Computed properties of Mg4Sb2S (P4/mmm)

This crystal was derived from Mg4As2S (P4/mmm; itself a randomly generated crystal) by replacing As by Sb.

How was it computed?
r2SCAN: meta-GGA DFT (our DFT code), gave the structure
PBE: plane-wave DFT (VASP), relaxed for itself
SevenNet-l3i5: machine-learned potential, relaxed for itself

Computing times, on virtual CPUs of a shared Intel Xeon (Granite Rapids) server
Method | k-points | One run
r2SCAN (our DFT code) | 6×6×7 | 2 min on 1 CPU
r2SCAN (VASP) | 6×6×7 | not given
PBE (VASP) | 6×6×7 | not given
r2SCAN+D3(BJ) (VASP) | 6×6×7 | not given
SevenNet-l3i5 | n/a | under 1 s on 1 CPU
One run is the wall time to compute the 7-atom cell from scratch, at fixed geometry with those k-points, plus any analysis of its bands, orbitals and charges, which differs between methods.

A machine-learned potential finds that this structure, once disturbed, distorts and gains at least 117 meV per atom. The density of states is a broadened average over interpolated bands, and can be 20% or more from the value at the Fermi level itself. The formation energy's elemental references include the S8 molecule.

Where are the atoms?
The crystal is tetragonal (P4/mmm). Its primitive cell in POSCAR format:
Mg4Sb2S
1.0
5.7319 0 0
0 5.7319 0
0 0 5.5355
Mg S Sb
4 1 2
Direct
0 0 0.5
0.5 0 0
0.5 0.5 0.5
0 0.5 0
0.5 0.5 0
0.5 0 0.5
0 0.5 0.5

What does the calculation predict?
Formation energy (eV/atom): r2SCAN gives −0.443, PBE gives −0.330, SevenNet-l3i5 gives −0.370
Volume per atom (Å³): r2SCAN gives 25.98, PBE gives 26.38, SevenNet-l3i5 gives 26.36
Bulk modulus (GPa): SevenNet-l3i5 gives 36
Density of states at E_F (states/eV per atom): r2SCAN gives 0.33, PBE gives 0.35

It has no band gap in r2SCAN, and the states at the Fermi level are mainly Sb p.

What is known of its stability?
At 0 K, SevenNet-l3i5 finds it unstable, with imaginary vibration at the zone centre (down to 160i cm⁻¹).